Relaxed structures from a DFT study of these cases:
- tetrakis(tert-butoxo)hafnium adsorbed on a full inhibitor layer of butanethiol (bound by BuSH → C4H9* + S* + ½ H2; 2.7 per nm²) on bare W(110)
- the reaction Hf(OtBu)4 → C16H35HfO4* + H* (by C-H scission; Hf(OtBu)4 = tetrakis(tert-butoxo)hafnium) at a full inhibitor layer of butanethiol (bound by BuSH → C4H9* + S* + ½ H2; 2.7 per nm²) on bare W(110)
- the reaction [S]* + Hf(OtBu)4 → OtBu* + [S]Hf(OtBu)3* (Hf(OtBu)4 = tetrakis(tert-butoxo)hafnium) at a full inhibitor layer of butanethiol (bound by BuSH → C4H9* + S* + ½ H2; 2.7 per nm²) on bare W(110)
- the reaction Hf(OtBu)4 → Hf(OtBu)3* + OtBu* (Hf(OtBu)4 = tetrakis(tert-butoxo)hafnium) at a full inhibitor layer of butanethiol (bound by BuSH → C4H9* + S* + ½ H2; 2.7 per nm²) on bare W(110)
- tetrakis(tert-butoxo)hafnium adsorbed on a full inhibitor layer of butanethiol (bound by BuSH → C4H9* + S* + ½ H2; 2.7 per nm²), less one molecule per cell, on bare W(110)
- the reaction Hf(OtBu)4 → C16H35HfO4* + H* (by C-H scission; Hf(OtBu)4 = tetrakis(tert-butoxo)hafnium) at a full inhibitor layer of butanethiol (bound by BuSH → C4H9* + S* + ½ H2; 2.7 per nm²), less one molecule per cell, on bare W(110)
- the reaction Hf(OtBu)4 → Hf(OtBu)3* + OtBu* (Hf(OtBu)4 = tetrakis(tert-butoxo)hafnium) at a full inhibitor layer of butanethiol (bound by BuSH → C4H9* + S* + ½ H2; 2.7 per nm²), less one molecule per cell, on bare W(110)
- the reaction [S]* + Hf(OtBu)4 → OtBu* + [S]Hf(OtBu)3* (Hf(OtBu)4 = tetrakis(tert-butoxo)hafnium) at a full inhibitor layer of butanethiol (bound by BuSH → C4H9* + S* + ½ H2; 2.7 per nm²), less one molecule per cell, on bare W(110)

They can include metastable forms and reference structures, such as a clean host or a free molecule. Learned potentials proposed many of the starting structures, and made any amorphous part.

A slab (C12H27S3W84), relaxed in r2SCAN+rVV10 with the first 42 atoms held:
126
Lattice="12.9382 0 0 -5.9863 11.47 0 0 0 25" pbc="T T F"
W 3.862 0.273 6
W 11.586 0.819 6
W 6.373 1.365 6
W 1.159 1.912 6
W 8.883 2.458 6
W 3.669 3.004 6
W -1.545 3.55 6
W 6.179 4.096 6
W 0.965 4.643 6
W 8.69 5.189 6
W 3.476 5.735 6
W -1.738 6.281 6
W 5.986 6.827 6
W 0.772 7.374 6
W 8.497 7.92 6
W 3.283 8.466 6
W -1.931 9.012 6
W 5.793 9.558 6
W 0.579 10.104 6
W -4.635 10.651 6
W 3.09 11.197 6
W 0 0 8.235
W 7.724 0.546 8.235
W 2.51 1.092 8.235
W 10.235 1.639 8.235
W 5.021 2.185 8.235
W -0.193 2.731 8.235
W 7.531 3.277 8.235
W 2.317 3.823 8.235
W 10.042 4.37 8.235
W 4.828 4.916 8.235
W -0.386 5.462 8.235
W 7.338 6.008 8.235
W 2.124 6.554 8.235
W -3.09 7.101 8.235
W 4.635 7.647 8.235
W -0.579 8.193 8.235
W 7.145 8.739 8.235
W 1.931 9.285 8.235
W -3.283 9.832 8.235
W 4.441 10.378 8.235
W -0.772 10.924 8.235
W 3.879 0.247 10.448
W -1.547 3.547 10.414
W 5.97 6.839 10.434
W 11.591 0.823 10.481
W 6.38 1.374 10.463
W 1.165 1.899 10.47
W 8.876 2.457 10.486
W 3.67 2.995 10.477
W 6.179 4.107 10.485
W 0.975 4.634 10.47
W 8.68 5.204 10.483
W 3.472 5.731 10.485
W -1.747 6.282 10.5
W 0.774 7.368 10.489
W 8.488 7.925 10.486
W 3.277 8.464 10.475
W -1.947 8.99 10.49
W 5.802 9.571 10.476
W 0.581 10.113 10.458
W -4.63 10.66 10.5
W 3.097 11.203 10.483
W 2.624 1.087 12.616
W 5.065 2.189 12.624
W -0.246 2.783 12.6
W 10.058 4.302 12.608
W 4.804 4.88 12.619
W 4.627 7.68 12.649
W 7.124 8.711 12.628
W 1.917 9.222 12.644
W 4.469 10.438 12.639
W -0.744 10.927 12.587
W 0.064 0.03 12.732
W 7.762 0.53 12.669
W 10.24 1.638 12.711
W 7.513 3.291 12.686
W 2.334 3.804 12.659
W -0.424 5.452 12.657
W 7.27 6.055 12.653
W 2.134 6.526 12.726
W -3.124 7.081 12.74
W -0.568 8.243 12.66
W -3.309 9.816 12.746
S 1.215 1.997 14.341
C 9.443 0.365 14.41
S 8.524 4.902 14.372
S -1.348 6.855 14.438
C 2.903 7.838 14.389
C -5.02 9.947 14.393
H 10.571 2.296 14.623
H 1.752 5.899 14.581
H 8.356 0.215 14.691
H 3.986 7.936 14.701
H 2.46 8.849 14.66
H -2.751 9.978 14.668
H 7.259 10.824 14.69
H 3.936 10.857 14.716
H 7.308 9.074 14.756
C 10.02 1.498 15.25
C 2.237 6.756 15.218
C -3.754 10.035 15.243
H 4.04 5.675 15.609
H 9.201 2.087 15.673
H 1.351 7.155 15.718
H -3.681 11.038 15.673
H 11.833 0.525 15.826
H -3.71 7.979 15.858
H 2.154 4.1 16.086
C 3.16 6.013 16.172
C 11.032 1.095 16.31
H -0.851 2.985 16.321
C -3.643 8.966 16.325
H -1.485 9.026 16.457
C 2.474 4.829 16.835
H 3.517 6.725 16.924
H 10.542 0.418 17.019
C 11.609 2.305 17.03
H -4.51 9.067 16.988
C -2.352 9.099 17.118
H 1.589 5.146 17.392
H 10.825 2.861 17.549
H 3.147 4.32 17.527
H -2.304 10.063 17.632
H -0.58 2.009 17.766
H -2.268 8.311 17.867

A slab (C28H63HfO4S3W84), relaxed in r2SCAN+rVV10 with the first 42 atoms held:
183
Lattice="12.9382 0 0 -5.9863 11.47 0 0 0 30" pbc="T T F"
W 3.862 0.273 6
W 11.586 0.819 6
W 6.373 1.365 6
W 1.159 1.912 6
W 8.883 2.458 6
W 3.669 3.004 6
W -1.545 3.55 6
W 6.179 4.096 6
W 0.965 4.643 6
W 8.69 5.189 6
W 3.476 5.735 6
W -1.738 6.281 6
W 5.986 6.827 6
W 0.772 7.374 6
W 8.497 7.92 6
W 3.283 8.466 6
W -1.931 9.012 6
W 5.793 9.558 6
W 0.579 10.104 6
W -4.635 10.651 6
W 3.09 11.197 6
W 0 0 8.235
W 7.724 0.546 8.235
W 2.51 1.092 8.235
W 10.235 1.639 8.235
W 5.021 2.185 8.235
W -0.193 2.731 8.235
W 7.531 3.277 8.235
W 2.317 3.823 8.235
W 10.042 4.37 8.235
W 4.828 4.916 8.235
W -0.386 5.462 8.235
W 7.338 6.008 8.235
W 2.124 6.554 8.235
W -3.09 7.101 8.235
W 4.635 7.647 8.235
W -0.579 8.193 8.235
W 7.145 8.739 8.235
W 1.931 9.285 8.235
W -3.283 9.832 8.235
W 4.441 10.378 8.235
W -0.772 10.924 8.235
W -1.563 3.562 10.431
W 0.986 4.632 10.445
W 3.282 8.47 10.449
W 3.887 0.249 10.454
W 11.588 0.829 10.479
W 6.376 1.364 10.464
W 1.161 1.907 10.465
W 8.882 2.462 10.49
W 3.672 2.996 10.469
W 6.176 4.116 10.521
W 8.673 5.195 10.516
W 3.486 5.72 10.478
W -1.746 6.275 10.483
W 5.98 6.842 10.483
W 0.758 7.365 10.48
W 8.492 7.932 10.464
W -1.926 9.002 10.476
W 5.8 9.584 10.457
W 0.579 10.097 10.475
W -4.626 10.672 10.489
W 3.097 11.207 10.472
W 2.641 1.114 12.607
W -0.225 2.761 12.587
W -0.396 5.404 12.633
W 2.063 6.502 12.626
W 4.685 7.702 12.615
W 7.207 8.773 12.589
W 1.93 9.272 12.607
W 4.431 10.36 12.624
W -0.733 10.951 12.61
W 0.073 0.024 12.712
W 7.749 0.521 12.696
W 10.265 1.65 12.69
W 5.046 2.212 12.689
W 7.446 3.199 12.693
W 2.314 3.833 12.694
W 9.987 4.356 12.717
W 4.751 4.862 12.689
W -3.097 7.161 12.65
W -0.536 8.194 12.714
W -3.238 9.816 12.738
W 7.347 6.078 12.775
O 5.467 6.36 14.13
S 1.207 1.967 14.336
C 1.241 7.95 14.315
C 9.523 0.355 14.379
S -1.944 5.914 14.374
C -4.937 9.979 14.374
S 8.217 4.515 14.486
H 1.932 7.03 14.505
H 1.959 8.808 14.577
H -2.653 10.022 14.611
H 8.449 0.233 14.698
H 10.692 2.247 14.65
H 7.412 9.088 14.717
H -5.588 10.849 14.687
H 3.981 10.819 14.657
H 3.804 8.263 15.096
H -0.773 7.854 15.24
C -3.653 10.05 15.201
C 10.16 1.428 15.256
H 5.414 8.923 15.41
C 0.29 7.872 15.525
H -0.348 10.543 15.506
H 3.353 5.828 15.649
C 5.288 6.747 15.574
H 7.37 7.217 15.639
H -3.575 11.048 15.639
H 11.954 0.357 15.674
C 4.705 8.147 15.7
H 9.373 1.99 15.766
H -3.783 8.001 15.813
Hf 6.359 2.705 15.928
H 0.546 5.759 15.881
H 2.349 3.538 16.1
H 4.656 4.742 16.069
H 0.408 8.787 16.088
H 2.141 10.068 16.069
C 11.201 0.915 16.239
C 4.315 5.771 16.159
C 6.626 6.719 16.26
C -3.536 8.965 16.266
H -0.659 2.788 16.378
C 0.583 6.696 16.448
O 7.131 1.031 16.475
H 6.96 5.709 16.461
C -0.521 10.825 16.55
H 4.729 0.156 16.557
H -2.494 8.879 16.581
O 4.593 2.57 16.691
H 4.429 8.305 16.747
H 1.613 6.797 16.812
H 10.72 0.192 16.91
H 9.798 4.231 16.918
C 11.869 2.021 17.04
H 2.512 0.938 17.131
H -0.928 9.973 17.095
C 1.928 10.344 17.102
C 2.436 3.613 17.183
H 9.001 5.776 17.194
H 4.179 5.991 17.22
H 6.544 7.254 17.207
H 7.487 9.441 17.183
C 0.765 11.325 17.19
O 7.183 3.757 17.325
H -1.41 6.556 17.267
H 2.581 4.656 17.451
C -4.412 9.268 17.475
H 2.82 10.815 17.52
H -0.246 1.623 17.637
H 1.488 3.294 17.619
C -0.382 6.65 17.622
H 11.164 2.505 17.718
C 3.577 2.721 17.696
C 9.315 4.848 17.676
H 1.722 9.437 17.677
C 2.994 1.349 18.019
H -4.061 10.165 17.991
H -0.315 7.561 18.226
H -4.399 8.441 18.189
H 8.955 2.119 18.28
C 8.137 4.121 18.32
H -0.175 5.798 18.274
H 3.754 0.652 18.369
H 10.052 5.093 18.444
C 6.511 0.169 18.665
H 4.675 4.288 18.689
H 5.859 1.034 18.769
H 2.236 1.45 18.799
C 4.193 3.344 18.943
H 7.065 5.926 18.869
C 8.626 2.856 19.016
H 7.45 0.373 19.177
H 0.05 10.783 19.152
C 7.461 5.03 19.345
H 4.944 2.692 19.392
H 7.819 2.418 19.603
H 9.457 3.084 19.686
H 3.415 3.536 19.685
H 6.643 4.506 19.84
H 8.183 5.335 20.106

A slab (C12H27S3W84), relaxed in r2SCAN+rVV10 with the first 42 atoms held:
126
Lattice="12.9382 0 0 -5.9863 11.47 0 0 0 25" pbc="T T F"
W 3.862 0.273 6
W 11.586 0.819 6
W 6.373 1.365 6
W 1.159 1.912 6
W 8.883 2.458 6
W 3.669 3.004 6
W -1.545 3.55 6
W 6.179 4.096 6
W 0.965 4.643 6
W 8.69 5.189 6
W 3.476 5.735 6
W -1.738 6.281 6
W 5.986 6.827 6
W 0.772 7.374 6
W 8.497 7.92 6
W 3.283 8.466 6
W -1.931 9.012 6
W 5.793 9.558 6
W 0.579 10.104 6
W -4.635 10.651 6
W 3.09 11.197 6
W 0 0 8.235
W 7.724 0.546 8.235
W 2.51 1.092 8.235
W 10.235 1.639 8.235
W 5.021 2.185 8.235
W -0.193 2.731 8.235
W 7.531 3.277 8.235
W 2.317 3.823 8.235
W 10.042 4.37 8.235
W 4.828 4.916 8.235
W -0.386 5.462 8.235
W 7.338 6.008 8.235
W 2.124 6.554 8.235
W -3.09 7.101 8.235
W 4.635 7.647 8.235
W -0.579 8.193 8.235
W 7.145 8.739 8.235
W 1.931 9.285 8.235
W -3.283 9.832 8.235
W 4.441 10.378 8.235
W -0.772 10.924 8.235
W -1.562 3.555 10.434
W 3.881 0.241 10.453
W 11.587 0.831 10.488
W 6.376 1.361 10.452
W 1.163 1.906 10.473
W 8.887 2.465 10.498
W 3.672 2.992 10.473
W 6.179 4.107 10.486
W 0.99 4.636 10.46
W 8.682 5.196 10.506
W 3.472 5.718 10.486
W -1.743 6.282 10.478
W 5.973 6.841 10.454
W 0.765 7.365 10.493
W 8.475 7.938 10.458
W 3.282 8.456 10.474
W -1.935 8.999 10.475
W 5.8 9.584 10.472
W 0.575 10.09 10.476
W -4.638 10.669 10.495
W 3.102 11.206 10.474
W 2.618 1.092 12.621
W 5.045 2.192 12.621
W -0.231 2.764 12.607
W 4.793 4.894 12.614
W -0.378 5.407 12.606
W -3.126 7.161 12.621
W 4.658 7.658 12.605
W 7.138 8.707 12.622
W 1.944 9.251 12.598
W 4.44 10.376 12.648
W -0.757 10.924 12.592
W 0.058 0.024 12.729
W 7.742 0.512 12.664
W 10.245 1.641 12.712
W 7.483 3.231 12.666
W 2.321 3.804 12.678
W 10.048 4.375 12.729
W 7.324 6.043 12.697
W -0.593 8.158 12.749
W -3.29 9.822 12.742
W 2.106 6.53 12.763
C 9.439 0.357 14.396
S 1.245 2.035 14.364
S 8.274 4.614 14.434
S -1.686 6.386 14.381
C 1.273 8.061 14.394
C -5.02 9.958 14.373
H 10.582 2.275 14.625
H 8.345 0.22 14.67
H 2.176 5.968 14.656
H 0.208 8.244 14.729
H 1.783 9.024 14.7
H 7.289 9.075 14.698
H -2.759 9.91 14.676
H 3.908 10.835 14.701
H 7.268 10.828 14.698
C 10.021 1.474 15.245
C 1.845 6.924 15.236
C -3.763 9.971 15.242
H 3.787 7.802 15.456
H 9.207 2.069 15.669
H -3.668 10.951 15.718
H 11.832 0.493 15.822
H 1.044 6.484 15.838
H -3.913 7.895 15.76
C 3.041 7.315 16.098
C 11.026 1.055 16.306
C -3.727 8.845 16.272
H -0.86 2.945 16.356
H 3.511 6.403 16.477
H -2.719 8.779 16.691
H 2.224 9.171 16.892
H 10.531 0.366 17
H 7.173 9.094 16.989
C 11.593 2.255 17.051
C 2.659 8.235 17.251
C 8.192 9.061 17.383
H 10.802 2.802 17.568
H -0.603 1.95 17.79
H 3.535 8.488 17.849
H 1.928 7.76 17.909
H -4.561 10 17.911
H 8.236 8.251 18.112

A slab (C28H63HfO4S3W84), relaxed in r2SCAN+rVV10 with the first 42 atoms held:
183
Lattice="12.9382 0 0 -5.9863 11.47 0 0 0 30" pbc="T T F"
W 3.862 0.273 6
W 11.586 0.819 6
W 6.373 1.365 6
W 1.159 1.912 6
W 8.883 2.458 6
W 3.669 3.004 6
W -1.545 3.55 6
W 6.179 4.096 6
W 0.965 4.643 6
W 8.69 5.189 6
W 3.476 5.735 6
W -1.738 6.281 6
W 5.986 6.827 6
W 0.772 7.374 6
W 8.497 7.92 6
W 3.283 8.466 6
W -1.931 9.012 6
W 5.793 9.558 6
W 0.579 10.104 6
W -4.635 10.651 6
W 3.09 11.197 6
W 0 0 8.235
W 7.724 0.546 8.235
W 2.51 1.092 8.235
W 10.235 1.639 8.235
W 5.021 2.185 8.235
W -0.193 2.731 8.235
W 7.531 3.277 8.235
W 2.317 3.823 8.235
W 10.042 4.37 8.235
W 4.828 4.916 8.235
W -0.386 5.462 8.235
W 7.338 6.008 8.235
W 2.124 6.554 8.235
W -3.09 7.101 8.235
W 4.635 7.647 8.235
W -0.579 8.193 8.235
W 7.145 8.739 8.235
W 1.931 9.285 8.235
W -3.283 9.832 8.235
W 4.441 10.378 8.235
W -0.772 10.924 8.235
W -1.557 3.556 10.426
W 0.993 4.631 10.44
W 8.471 7.934 10.449
W 3.886 0.252 10.456
W 11.59 0.824 10.476
W 6.384 1.362 10.471
W 1.165 1.9 10.466
W 8.892 2.466 10.491
W 3.675 2.999 10.471
W 6.179 4.108 10.493
W 8.682 5.19 10.496
W 3.486 5.762 10.512
W -1.743 6.285 10.464
W 5.968 6.838 10.452
W 0.768 7.366 10.493
W 3.285 8.467 10.482
W -1.936 9.008 10.463
W 5.774 9.544 10.494
W 0.576 10.09 10.485
W -4.633 10.665 10.492
W 3.101 11.203 10.481
W 2.648 1.117 12.614
W -0.215 2.772 12.581
W 2.322 3.845 12.648
W 4.812 4.899 12.609
W -0.386 5.401 12.596
W -3.135 7.166 12.592
W 7.128 8.668 12.589
W 1.945 9.259 12.611
W 4.436 10.386 12.645
W -0.75 10.933 12.603
W 0.065 0.011 12.712
W 7.749 0.522 12.699
W 10.257 1.656 12.694
W 5.063 2.181 12.669
W 7.478 3.225 12.686
W 10.035 4.385 12.721
W 7.329 6.021 12.675
W 2.061 6.546 12.675
W -0.609 8.157 12.727
W -3.27 9.825 12.715
W 4.65 7.679 13.062
S 1.092 1.768 14.312
C -4.943 9.92 14.291
C 9.553 0.378 14.411
S -1.775 6.263 14.352
C 1.149 8.047 14.371
H 10.662 2.342 14.532
S 8.282 4.628 14.463
H 0.062 8.402 14.575
H 7.366 9.007 14.561
H -5.616 10.765 14.633
H 8.49 0.247 14.742
H 1.69 8.974 14.728
H 4.052 10.867 14.696
H -2.752 9.731 14.784
O 4.484 7.702 14.945
H 1.081 5.974 15.062
C 10.166 1.525 15.198
H 2.635 3.536 15.301
C -3.762 9.914 15.273
C 1.366 6.965 15.445
H 0.102 10.61 15.358
H 6.925 7.065 15.553
H 9.368 2.106 15.666
H 2.422 6.92 15.683
H 5.987 9.684 15.717
H -3.659 10.913 15.705
H 11.993 0.559 15.751
Hf 6.686 2.867 15.821
H 3.483 4.945 15.91
H -3.958 7.87 15.877
H -0.695 3.108 15.997
C 11.241 1.196 16.222
C 2.897 4.076 16.213
H 4.86 0.034 16.262
O 4.855 2.784 16.333
H 5.882 5.85 16.281
C 5.031 7.818 16.274
O 7.286 1.142 16.424
C 6.219 6.885 16.362
H -0.501 7.455 16.351
C -3.957 8.854 16.357
C -0.271 10.832 16.364
H 2.617 1.393 16.54
C 5.376 9.279 16.516
H 2.342 10.123 16.465
H 4.459 9.864 16.565
H 1.981 4.398 16.703
C 0.52 7.263 16.69
C -1.039 2.444 16.795
H 7.981 9.003 16.767
H -0.598 9.907 16.831
H 9.887 4.666 16.899
H 10.786 0.606 17.025
C 3.719 3.159 17.096
H 0.876 8.194 17.136
C 6.813 0.03 17.176
H 8.873 6.059 17.24
H 3.689 6.395 17.244
H -1.979 8.521 17.185
O 7.364 3.886 17.321
H 0.063 5.244 17.332
H 6.73 7.001 17.318
C 4.008 7.428 17.339
H 3.137 8.08 17.31
H -0.171 2.18 17.401
H 11.21 3.007 17.422
C 2.014 10.576 17.403
C 2.926 1.905 17.45
C -2.956 8.884 17.499
H 5.898 9.398 17.468
C 9.345 5.185 17.69
C 0.471 6.171 17.745
H 2.843 11.149 17.825
H -2.834 9.895 17.896
H 2.031 2.178 18.014
H 3.521 1.225 18.061
H 9.28 2.364 18.128
H 4.845 4.694 18.129
H 1.759 9.781 18.106
H 1.457 5.957 18.162
C 8.289 4.28 18.32
H 4.481 7.541 18.318
H -3.294 8.24 18.313
H 5.594 1.322 18.399
C 4.173 3.87 18.367
H -2.875 5.521 18.442
C 6.278 0.487 18.53
H -0.178 6.475 18.57
C 8.932 3.03 18.919
H 3.309 4.261 18.91
H 4.709 3.183 19.024
H 7.063 5.927 19.028
H -0.243 11.138 19.017
H 7.092 0.801 19.184
C 7.538 5.028 19.42
H 8.203 2.488 19.521
H 9.777 3.295 19.558
H 6.765 4.389 19.849
H 8.227 5.32 20.217

A slab (C16H36OS2W84), relaxed in r2SCAN+rVV10 with the first 42 atoms held:
139
Lattice="12.9382 0 0 -5.9863 11.47 0 0 0 30" pbc="T T F"
W 3.862 0.273 6
W 11.586 0.819 6
W 6.373 1.365 6
W 1.159 1.912 6
W 8.883 2.458 6
W 3.669 3.004 6
W -1.545 3.55 6
W 6.179 4.096 6
W 0.965 4.643 6
W 8.69 5.189 6
W 3.476 5.735 6
W -1.738 6.281 6
W 5.986 6.827 6
W 0.772 7.374 6
W 8.497 7.92 6
W 3.283 8.466 6
W -1.931 9.012 6
W 5.793 9.558 6
W 0.579 10.104 6
W -4.635 10.651 6
W 3.09 11.197 6
W 0 0 8.235
W 7.724 0.546 8.235
W 2.51 1.092 8.235
W 10.235 1.639 8.235
W 5.021 2.185 8.235
W -0.193 2.731 8.235
W 7.531 3.277 8.235
W 2.317 3.823 8.235
W 10.042 4.37 8.235
W 4.828 4.916 8.235
W -0.386 5.462 8.235
W 7.338 6.008 8.235
W 2.124 6.554 8.235
W -3.09 7.101 8.235
W 4.635 7.647 8.235
W -0.579 8.193 8.235
W 7.145 8.739 8.235
W 1.931 9.285 8.235
W -3.283 9.832 8.235
W 4.441 10.378 8.235
W -0.772 10.924 8.235
W -1.559 3.55 10.45
W 3.875 0.247 10.452
W 11.586 0.824 10.481
W 6.377 1.368 10.463
W 1.159 1.911 10.48
W 8.88 2.44 10.468
W 3.671 2.998 10.478
W 6.182 4.096 10.489
W 0.981 4.641 10.467
W 8.677 5.199 10.479
W 3.463 5.722 10.471
W -1.744 6.282 10.487
W 5.979 6.824 10.476
W 0.766 7.368 10.486
W 8.492 7.94 10.461
W 3.285 8.456 10.477
W -1.94 8.998 10.476
W 5.802 9.574 10.474
W 0.582 10.097 10.469
W -4.632 10.664 10.489
W 3.099 11.2 10.477
W 2.597 1.091 12.645
W 5.017 2.123 12.615
W -0.194 2.713 12.624
W 10.008 4.318 12.62
W -0.385 5.421 12.647
W 7.342 6.06 12.649
W 4.637 7.684 12.61
W 7.128 8.692 12.633
W 1.922 9.262 12.622
W -0.758 10.923 12.592
W 7.725 0.532 12.666
W 10.25 1.643 12.714
W 7.51 3.293 12.661
W 2.36 3.837 12.682
W 4.8 4.887 12.653
W -3.127 7.079 12.675
W -0.575 8.202 12.667
W -3.284 9.809 12.74
W 4.422 10.373 12.654
W -5.948 11.455 12.688
W 2.096 6.53 12.75
O 6.505 4.711 14.085
C 9.45 0.378 14.411
S 1.408 2.275 14.401
S -2.044 5.744 14.4
C 1.209 8.046 14.394
C -5.017 9.976 14.373
H 10.571 2.311 14.619
H 8.356 0.248 14.683
H 2.154 5.996 14.68
H 0.124 8.115 14.71
H 1.637 9.046 14.717
H 7.29 9.105 14.726
H -2.746 10.004 14.651
H -5.651 10.865 14.68
H 3.908 10.855 14.717
C 1.876 6.97 15.245
C -3.751 10.002 15.228
C 10.046 1.495 15.252
H 4.921 3.161 15.531
H 6.579 2.532 15.622
C 6.446 4.69 15.575
H 4.504 5.618 15.598
H 5.855 6.767 15.645
H 2.837 7.346 15.608
H 9.238 2.073 15.708
H 8.541 4.186 15.665
H -3.794 7.912 15.653
H -3.674 10.969 15.734
H 11.891 0.553 15.775
H 8.208 5.911 15.788
C 5.912 3.326 15.97
C 5.503 5.796 16.005
H 0.071 6.087 15.986
C 7.851 4.923 16.084
H -1.488 8.707 16.179
C -3.64 8.842 16.21
C 11.089 1.097 16.284
H -0.832 3.008 16.286
C 1.024 6.435 16.394
H 1.929 4.471 16.469
C -2.293 8.806 16.912
H -4.455 8.925 16.938
H 10.632 0.401 16.996
C 11.655 2.315 17.001
H 5.822 3.262 17.056
C 1.713 5.304 17.143
H 5.44 5.819 17.095
H 0.799 7.269 17.068
H 7.869 4.849 17.174
H 10.868 2.854 17.538
H -2.115 9.72 17.484
H 2.658 5.636 17.583
H -2.225 7.957 17.594
H -0.514 2.032 17.721
H 1.082 4.925 17.948

A molecule (C12H27HfO3S, net moment 1 μB), relaxed in r2SCAN+rVV10:
44
C12H27HfO3S
S -0.693 3.368 -1.648
Hf -0.205 1.223 -0.544
C 0.937 -2.25 -1.938
C 1.193 -0.903 -2.604
C 0.75 -0.923 -4.062
C 2.659 -0.504 -2.481
O 0.409 0.072 -1.932
H -0.122 -2.507 -2
H 1.513 -3.039 -2.423
H 1.224 -2.21 -0.885
H 1.319 -1.662 -4.627
H -0.31 -1.173 -4.128
H 0.903 0.057 -4.515
H 2.819 0.479 -2.926
H 2.949 -0.459 -1.429
H 3.302 -1.225 -2.988
C 3.243 1.504 1.878
C 1.739 1.367 2.084
C 1.391 0.008 2.683
C 1.203 2.497 2.956
O 1.115 1.464 0.814
H 3.771 1.437 2.831
H 3.606 0.711 1.223
H 3.473 2.465 1.417
H 1.761 -0.793 2.04
H 0.308 -0.093 2.776
H 1.837 -0.109 3.673
H 1.67 2.484 3.942
H 1.408 3.46 2.486
H 0.124 2.394 3.082
C -3.371 -0.846 -0.89
C -2.93 -0.299 0.463
C -2.56 -1.434 1.413
C -4.009 0.589 1.07
O -1.773 0.498 0.265
H -4.258 -1.474 -0.788
H -3.604 -0.024 -1.569
H -2.572 -1.444 -1.332
H -3.419 -2.081 1.6
H -2.218 -1.029 2.366
H -1.758 -2.037 0.983
H -4.924 0.021 1.247
H -4.237 1.416 0.395
H -3.666 1.002 2.019
